Relaxed structures: Fd-3m YRh2(111) on P-3m1 La2O3(0001)

4 cells of YRh2(111) on 7 of La2O3(0001), with [01-1] along [5-4-10]; the film is strained by −1.9% and −1.9% in the plane and +1.8% along its normal. The learned potential PET-MAD placed the film on the substrate, for up to three pairs of terminations. DFT then relaxed up to 6 Å on each side of the interface, with the rest of the substrate held and the rest of the film rigid, and the same atoms of each slab alone.

The strained slab of Fd-3m YRh2(111) alone (48 Rh and 24 Y atoms), relaxed in r2SCAN+rVV10:
72
Lattice="-1.9621 10.1951 0 -7.8482 -6.7967 0 0 0 25.6" pbc="T T F"
Rh -5.769 -3.934 6.668
Rh -1.846 -0.536 6.668
Rh -6.751 1.164 6.668
Rh -2.826 4.562 6.668
Y -4.792 -1.106 7.068
Y -0.867 2.292 7.068
Y -5.774 3.993 7.068
Y -1.848 7.39 7.068
Rh -6.259 -5.354 8.787
Rh -4.295 -3.653 8.777
Rh -6.758 -2.805 8.778
Rh -2.335 -1.956 8.787
Rh -7.24 -0.256 8.787
Rh -0.371 -0.255 8.777
Rh -2.834 0.593 8.778
Rh -5.277 1.445 8.777
Rh -7.739 2.293 8.778
Rh -3.316 3.142 8.787
Rh -1.352 4.843 8.777
Rh -3.815 5.691 8.778
Y -4.79 -1.105 10.366
Y -0.865 2.294 10.366
Y -5.77 3.993 10.366
Y -1.846 7.392 10.366
Rh -7.731 -1.667 10.953
Rh -3.807 1.732 10.953
Rh -8.712 3.431 10.953
Rh -4.788 6.829 10.953
Y -5.77 -3.935 11.486
Y -1.846 -0.536 11.486
Y -6.751 1.163 11.486
Y -2.826 4.561 11.486
Rh -7.732 -5.636 13.14
Rh -8.223 -3.087 13.14
Rh -3.808 -2.237 13.14
Rh -6.261 -1.388 13.14
Rh -8.713 -0.538 13.14
Rh -4.299 0.311 13.14
Rh -9.204 2.011 13.14
Rh -2.337 2.01 13.14
Rh -4.789 2.86 13.14
Rh -7.242 3.709 13.14
Rh -5.28 5.409 13.14
Rh -3.318 7.108 13.14
Y -5.772 -3.937 14.764
Y -1.848 -0.538 14.764
Y -6.753 1.161 14.764
Y -2.829 4.559 14.764
Rh -4.791 -1.105 15.403
Rh -0.867 2.293 15.403
Rh -5.772 3.993 15.403
Rh -1.848 7.391 15.403
Y -7.733 -1.669 15.786
Y -3.809 1.729 15.786
Y -8.714 3.428 15.786
Y -4.79 6.827 15.786
Rh -7.216 -4.215 17.512
Rh -5.28 -2.536 17.523
Rh -3.292 -0.817 17.512
Rh -5.773 0.049 17.518
Rh -8.197 0.883 17.512
Rh -1.356 0.862 17.523
Rh -6.261 2.562 17.523
Rh -1.849 3.448 17.518
Rh -4.273 4.281 17.512
Rh -6.754 5.147 17.518
Rh -2.337 5.96 17.523
Rh -2.83 8.545 17.518
Y -7.724 -1.66 18.943
Y -3.8 1.738 18.943
Y -8.705 3.438 18.943
Y -4.781 6.836 18.943

The interface (42 La, 63 O, 48 Rh and 24 Y atoms), relaxed in r2SCAN+rVV10:
177
Lattice="-1.9621 10.1951 0 -7.8482 -6.7967 0 0 0 43.2" pbc="T T F"
O -7.849 -4.535 6.673
O -5.888 -1.136 6.673
O -1.963 -1.136 6.673
O -7.849 2.262 6.673
O -3.925 2.262 6.673
O -5.887 5.66 6.673
O -1.963 5.66 6.673
La -7.851 -2.271 7.301
La -3.927 -2.271 7.301
La -5.889 1.127 7.301
La -1.965 1.127 7.301
La -7.851 4.525 7.301
La -3.927 4.525 7.301
La -1.965 7.924 7.301
O -7.846 -6.79 8.836
O -5.883 -3.392 8.836
O -7.846 0.007 8.836
O -3.921 0.007 8.836
O -5.883 3.405 8.836
O -1.959 3.405 8.836
O -3.921 6.803 8.836
La -7.851 -4.533 10.33
La -5.889 -1.135 10.33
La -1.965 -1.135 10.33
La -7.851 2.263 10.33
La -3.927 2.263 10.33
La -5.889 5.662 10.33
La -1.965 5.662 10.33
O -7.846 -2.265 11.003
O -3.922 -2.265 11.003
O -5.884 1.134 11.003
O -1.96 1.134 11.003
O -7.846 4.532 11.003
O -3.922 4.532 11.003
O -1.96 7.93 11.003
O -7.848 -4.531 12.769
O -5.886 -1.133 12.769
O -1.962 -1.133 12.769
O -7.848 2.266 12.769
O -3.924 2.266 12.769
O -5.886 5.664 12.769
O -1.962 5.664 12.769
La -7.848 -2.266 13.427
La -3.924 -2.266 13.427
La -5.886 1.133 13.427
La -1.962 1.133 13.427
La -7.848 4.531 13.427
La -3.924 4.531 13.427
La -1.962 7.929 13.427
O -5.886 -3.398 14.918
O -7.848 0 14.918
O -3.924 0 14.918
O 0 0 14.918
O -5.886 3.398 14.918
O -1.962 3.398 14.918
O -3.924 6.797 14.918
La -7.848 -4.531 16.408
La -5.886 -1.133 16.408
La -1.962 -1.133 16.408
La -7.848 2.266 16.408
La -3.924 2.266 16.408
La -5.886 5.664 16.408
La -1.962 5.664 16.408
O -7.848 -2.266 17.067
O -3.924 -2.266 17.067
O -5.886 1.133 17.067
O -1.962 1.133 17.067
O -7.848 4.531 17.067
O -3.924 4.531 17.067
O -1.962 7.929 17.067
O -7.842 -4.482 18.781
O -2.006 -1.152 18.782
O -7.809 2.237 18.781
O -3.971 2.286 18.933
O -1.956 5.612 18.933
O -5.845 5.696 18.932
O -5.886 -1.132 18.973
La -1.912 1.1 19.495
La -7.902 4.506 19.495
La -1.958 7.988 19.495
La -7.857 -2.307 19.557
La -3.884 -2.252 19.556
La -5.918 1.161 19.555
La -3.926 4.531 19.559
O -9.808 3.398 20.936
O -1.736 3.037 21.028
O -6.307 3.391 21.026
O -3.726 7.168 21.028
O -5.987 -3.697 21.158
O -3.61 0.062 21.159
O -8.054 0.239 21.155
O -3.922 4.53 22.098
La -3.528 2.276 22.525
La -6.07 5.322 22.527
La -2.168 5.998 22.527
La -7.819 -4.416 22.564
La -2.072 -1.168 22.561
La -7.762 2.188 22.556
La -5.887 -1.129 22.927
O -3.977 -2.571 23.116
O -8.091 -2.062 23.111
O -5.589 1.247 23.111
O -1.605 0.941 23.64
O -8.184 4.318 23.634
O -1.973 8.334 23.634
Y -9.805 3.396 25.106
Y -3.805 -3.082 25.306
Y -8.62 -1.961 25.302
Y -5.238 1.655 25.301
Rh -1.973 2.235 25.483
Rh -6.892 3.993 25.486
Rh -2.904 7.359 25.492
Rh -5.886 -1.129 25.772
Y -3.926 4.529 26.26
Y -6.707 -4.055 26.534
Y -2.947 -0.376 26.526
Y -8.001 1.03 26.527
Rh -5.912 2.854 27.836
Rh -1.467 3.651 27.833
Rh -4.386 7.099 27.829
Rh -0.972 1.139 27.882
Rh -3.453 2.035 27.862
Rh -8.334 3.666 27.886
Rh -6.328 5.386 27.857
Rh -1.989 6.187 27.857
Rh -2.458 8.782 27.875
Rh -4.878 -2.232 27.988
Rh -7.341 -1.453 27.989
Rh -5.432 0.298 27.979
Y -3.923 4.536 29.546
Y -6.866 -3.975 29.66
Y -2.934 -0.558 29.654
Y -7.855 1.138 29.656
Rh -0.003 -0.003 30.06
Rh -4.899 1.754 30.076
Rh -1.026 5.068 30.074
Rh -5.841 6.77 30.074
Y -5.887 -1.135 30.661
Y -1.963 2.263 30.661
Y -6.868 3.962 30.661
Y -2.944 7.361 30.661
Rh -7.362 -5.403 32.302
Rh -5.379 -3.685 32.304
Rh -7.858 -2.83 32.299
Rh -3.438 -2.004 32.302
Rh -8.343 -0.305 32.302
Rh -1.455 -0.287 32.304
Rh -3.934 0.569 32.299
Rh -6.36 1.412 32.304
Rh -8.839 2.268 32.299
Rh -4.419 3.093 32.302
Rh -2.436 4.811 32.304
Rh -4.915 5.666 32.299
Y -5.888 -1.139 33.966
Y -1.964 2.26 33.966
Y -6.869 3.959 33.966
Y -2.945 7.357 33.966
Rh -6.867 -3.972 34.436
Rh -2.943 -0.573 34.436
Rh -7.848 1.126 34.436
Rh -3.924 4.524 34.436
Y -4.909 1.693 35.319
Y -0.985 5.091 35.319
Y -5.89 6.79 35.319
Y -1.966 10.189 35.319
Rh -6.377 -2.546 36.55
Rh -4.425 -0.857 36.549
Rh -2.453 0.853 36.55
Rh -0.501 2.541 36.549
Rh -7.358 2.552 36.55
Rh -5.406 4.24 36.549
Rh -3.434 5.95 36.55
Rh -1.482 7.638 36.549
Rh -6.869 -0.014 36.556
Rh -2.945 3.385 36.556
Rh -7.85 5.084 36.556
Rh -3.926 8.482 36.556

The strained slab of Fd-3m YRh2(111) alone (48 Rh and 24 Y atoms), relaxed in r2SCAN+rVV10:
72
Lattice="-1.9621 10.1951 0 -7.8482 -6.7967 0 0 0 25.6" pbc="T T F"
Y -7.843 -6.778 7.043
Y -3.919 -3.38 7.043
Y -8.825 -1.68 7.043
Y -4.9 1.718 7.043
Rh -5.887 -1.127 7.585
Rh -1.962 2.271 7.585
Rh -6.868 3.97 7.585
Rh -2.943 7.369 7.585
Y -6.865 -3.955 8.336
Y -2.941 -0.556 8.336
Y -7.846 1.143 8.336
Y -3.922 4.541 8.336
Rh -4.906 -2.245 9.801
Rh -7.347 -1.399 9.803
Rh -5.395 0.289 9.797
Rh -0.982 1.153 9.801
Rh -3.423 2 9.803
Rh -5.887 2.853 9.801
Rh -8.328 3.699 9.803
Rh -1.471 3.687 9.797
Rh -6.376 5.387 9.797
Rh -1.963 6.251 9.801
Rh -4.404 7.097 9.803
Rh -2.452 8.785 9.797
Y -6.865 -3.951 11.528
Y -2.941 -0.553 11.528
Y -7.846 1.146 11.528
Y -3.921 4.544 11.528
Rh -3.925 -3.394 11.969
Rh -0.001 0.004 11.969
Rh -4.906 1.703 11.969
Rh -0.982 5.102 11.969
Y -5.886 -1.125 12.566
Y -1.962 2.273 12.566
Y -6.867 3.973 12.566
Y -2.943 7.371 12.566
Rh -7.362 -5.392 14.207
Rh -5.378 -3.675 14.209
Rh -7.857 -2.819 14.204
Rh -3.438 -1.994 14.207
Rh -8.343 -0.295 14.207
Rh -1.454 -0.277 14.209
Rh -3.933 0.579 14.204
Rh -6.359 1.423 14.209
Rh -8.838 2.278 14.204
Rh -4.419 3.104 14.207
Rh -2.435 4.821 14.209
Rh -4.914 5.676 14.204
Y -5.887 -1.128 15.871
Y -1.963 2.27 15.871
Y -6.868 3.969 15.871
Y -2.944 7.368 15.871
Rh -6.866 -3.961 16.341
Rh -2.942 -0.563 16.341
Rh -7.847 1.136 16.341
Rh -3.923 4.535 16.341
Y -3.928 -3.394 17.224
Y -0.003 0.004 17.224
Y -4.909 1.703 17.224
Y -0.984 5.101 17.224
Rh -6.377 -2.535 18.455
Rh -4.425 -0.847 18.454
Rh -6.868 -0.004 18.462
Rh -2.453 0.863 18.455
Rh -7.358 2.562 18.455
Rh -0.5 2.551 18.454
Rh -2.944 3.395 18.462
Rh -5.405 4.25 18.454
Rh -7.849 5.094 18.462
Rh -3.434 5.961 18.455
Rh -1.481 7.649 18.454
Rh -3.925 8.492 18.462

The interface (42 La, 63 O, 48 Rh and 24 Y atoms), relaxed in r2SCAN+rVV10:
177
Lattice="-1.9621 10.1951 0 -7.8482 -6.7967 0 0 0 44.8" pbc="T T F"
O -7.849 -4.535 6.943
O -5.888 -1.136 6.943
O -1.963 -1.136 6.943
O -7.849 2.262 6.943
O -3.925 2.262 6.943
O -5.887 5.66 6.943
O -1.963 5.66 6.943
La -7.851 -2.271 7.571
La -3.927 -2.271 7.571
La -5.889 1.127 7.571
La -1.965 1.127 7.571
La -7.851 4.525 7.571
La -3.927 4.525 7.571
La -1.965 7.924 7.571
O -7.846 -6.79 9.106
O -5.883 -3.392 9.106
O -7.846 0.007 9.106
O -3.921 0.007 9.106
O -5.883 3.405 9.106
O -1.959 3.405 9.106
O -3.921 6.803 9.106
La -7.851 -4.533 10.6
La -5.889 -1.135 10.6
La -1.965 -1.135 10.6
La -7.851 2.263 10.6
La -3.927 2.263 10.6
La -5.889 5.662 10.6
La -1.965 5.662 10.6
O -7.846 -2.265 11.273
O -3.922 -2.265 11.273
O -5.884 1.134 11.273
O -1.96 1.134 11.273
O -7.846 4.532 11.273
O -3.922 4.532 11.273
O -1.96 7.93 11.273
O -7.848 -4.531 13.039
O -5.886 -1.133 13.039
O -1.962 -1.133 13.039
O -7.848 2.266 13.039
O -3.924 2.266 13.039
O -5.886 5.664 13.039
O -1.962 5.664 13.039
La -7.848 -2.266 13.698
La -3.924 -2.266 13.698
La -5.886 1.133 13.698
La -1.962 1.133 13.698
La -7.848 4.531 13.698
La -3.924 4.531 13.698
La -1.962 7.929 13.698
O -5.886 -3.398 15.188
O -7.848 0 15.188
O -3.924 0 15.188
O 0 0 15.188
O -5.886 3.398 15.188
O -1.962 3.398 15.188
O -3.924 6.797 15.188
La -7.848 -4.531 16.679
La -5.886 -1.133 16.679
La -1.962 -1.133 16.679
La -7.848 2.266 16.679
La -3.924 2.266 16.679
La -5.886 5.664 16.679
La -1.962 5.664 16.679
O -7.848 -2.266 17.337
O -3.924 -2.266 17.337
O -5.886 1.133 17.337
O -1.962 1.133 17.337
O -7.848 4.531 17.337
O -3.924 4.531 17.337
O -1.962 7.929 17.337
O -1.958 5.703 19.04
O -5.939 -1.147 19.118
O -7.779 2.303 19.084
O -5.886 5.613 19.093
O -7.752 -4.5 19.198
O -3.988 2.188 19.191
O -2.015 -1.092 19.484
La -4.036 -2.329 19.739
La -1.87 7.948 19.721
La -5.944 1.059 19.827
La -3.852 4.514 19.775
La -7.951 -2.224 19.914
La -1.91 1.356 19.869
La -7.818 4.522 19.863
O -2.005 3.542 20.878
O -8.205 0.17 21.256
O -9.531 3.253 21.333
O -3.784 6.516 21.414
O -5.179 -3.446 21.499
O -4.375 -0.278 21.551
O -5.926 3.25 21.658
La -1.979 -1.167 22.131
O -2.121 1.141 22.498
O -7.796 -2.416 22.688
La -1.834 5.828 22.819
La -4.277 1.87 22.938
La -5.568 5.547 22.886
La -8.068 2.414 23.002
La -5.612 -1.627 23.103
La -8.232 -4.521 23.413
O -3.508 4.13 23.517
O -3.337 -2.36 23.631
O -6.329 0.734 23.617
O -7.91 4.79 23.612
O -2.311 8.127 23.561
Y -3.831 8.342 25.336
Y -3.082 3.819 25.633
Y -6.696 0.387 25.721
Y -7.717 5.18 25.736
Rh -2.377 1.047 26.565
Rh -8.306 -3.99 26.832
Rh -6.339 -2.29 26.82
Rh -4.317 -0.601 27.043
Rh -7.294 2.755 27.033
Rh -3.399 6.223 27
Rh -7.791 -6.586 27.085
Rh -9.245 1.104 27.139
Rh -5.344 4.512 27.134
Rh -3.898 -3.184 27.204
Rh -8.773 -1.495 27.155
Rh -4.75 1.922 27.192
Y -1.966 -1.412 28.597
Y -2.937 3.631 28.75
Y -5.916 -4.838 28.788
Y -6.871 0.244 28.788
Rh -1.042 1.433 29.08
Rh -4.985 -1.983 29.183
Rh -5.917 3.094 29.235
Rh -1.996 6.488 29.221
Y -7.891 -2.573 29.823
Y -3.923 0.809 29.817
Y -8.886 2.534 29.825
Y -4.926 5.963 29.828
Rh -7.418 -5.116 31.402
Rh -5.456 -3.416 31.401
Rh -3.494 -1.718 31.402
Rh -5.946 -0.867 31.402
Rh -8.399 -0.019 31.402
Rh -1.532 -0.018 31.401
Rh -6.437 1.681 31.401
Rh -2.022 2.531 31.402
Rh -4.475 3.38 31.402
Rh -6.927 4.23 31.402
Rh -2.513 5.08 31.401
Rh -3.003 7.628 31.402
Y -7.907 -2.568 33.07
Y -3.983 0.83 33.07
Y -8.889 2.53 33.07
Y -4.964 5.928 33.07
Rh -5.946 -4.832 33.594
Rh -2.022 -1.434 33.594
Rh -6.927 0.265 33.594
Rh -3.003 3.664 33.594
Y -4.964 -2.002 34.17
Y -1.04 1.396 34.17
Y -5.945 3.096 34.17
Y -2.021 6.494 34.17
Rh -6.923 -3.716 35.807
Rh -7.401 -1.151 35.797
Rh -2.999 -0.318 35.807
Rh -5.462 0.549 35.799
Rh -7.904 1.382 35.807
Rh -3.477 2.247 35.797
Rh -8.382 3.946 35.797
Rh -1.538 3.947 35.799
Rh -3.98 4.78 35.807
Rh -6.443 5.646 35.799
Rh -4.458 7.344 35.797
Rh -2.519 9.045 35.799
Y -4.961 -2.002 37.449
Y -1.037 1.396 37.449
Y -5.942 3.095 37.449
Y -2.018 6.494 37.449
Rh -7.906 -2.559 37.883
Rh -3.982 0.839 37.883
Rh -8.887 2.538 37.883
Rh -4.963 5.936 37.883

The strained slab of Fd-3m YRh2(111) alone (48 Rh and 24 Y atoms), relaxed in r2SCAN+rVV10:
72
Lattice="-1.9621 10.1951 0 -7.8482 -6.7967 0 0 0 25.6" pbc="T T F"
Y -5.928 -4.752 6.667
Y -2.001 -1.356 6.667
Y -6.905 0.346 6.666
Y -2.983 3.745 6.666
Rh -7.883 -6.478 8.131
Rh -8.373 -3.903 8.117
Rh -3.966 -3.082 8.129
Rh -6.439 -2.207 8.116
Rh -8.87 -1.381 8.129
Rh -4.447 -0.506 8.116
Rh -9.361 1.193 8.115
Rh -2.511 1.187 8.114
Rh -4.941 2.017 8.131
Rh -7.419 2.879 8.117
Rh -5.436 4.59 8.114
Rh -3.499 6.282 8.118
Y -5.935 -4.765 9.8
Y -2.012 -1.366 9.8
Y -6.918 0.332 9.8
Y -2.993 3.73 9.8
Rh -4.955 -1.926 10.251
Rh -1.03 1.472 10.251
Rh -5.936 3.17 10.251
Rh -2.013 6.569 10.251
Y -7.897 -2.493 10.87
Y -3.973 0.905 10.87
Y -8.878 2.604 10.87
Y -4.954 6.003 10.87
Rh -7.409 -5.046 12.459
Rh -5.447 -3.346 12.459
Rh -3.485 -1.647 12.459
Rh -5.937 -0.797 12.459
Rh -8.39 0.052 12.459
Rh -1.523 0.052 12.459
Rh -6.428 1.751 12.459
Rh -2.013 2.601 12.459
Rh -4.466 3.45 12.459
Rh -6.918 4.3 12.459
Rh -2.504 5.15 12.459
Rh -2.994 7.699 12.459
Y -7.898 -2.498 14.127
Y -3.974 0.9 14.127
Y -8.88 2.6 14.127
Y -4.955 5.998 14.127
Rh -5.937 -4.762 14.651
Rh -2.013 -1.364 14.651
Rh -6.918 0.335 14.651
Rh -2.994 3.734 14.651
Y -4.955 -1.932 15.227
Y -1.031 1.466 15.227
Y -5.936 3.166 15.227
Y -2.012 6.564 15.227
Rh -6.914 -3.646 16.864
Rh -7.392 -1.081 16.854
Rh -2.99 -0.247 16.864
Rh -5.453 0.619 16.856
Rh -7.895 1.452 16.864
Rh -3.467 2.317 16.854
Rh -8.373 4.016 16.854
Rh -1.529 4.018 16.856
Rh -3.971 4.85 16.864
Rh -6.434 5.717 16.856
Rh -4.449 7.415 16.854
Rh -2.51 9.115 16.856
Y -4.952 -1.932 18.506
Y -1.028 1.466 18.506
Y -5.933 3.165 18.506
Y -2.009 6.564 18.506
Rh -7.897 -2.489 18.94
Rh -3.973 0.909 18.94
Rh -8.878 2.608 18.94
Rh -4.954 6.007 18.94
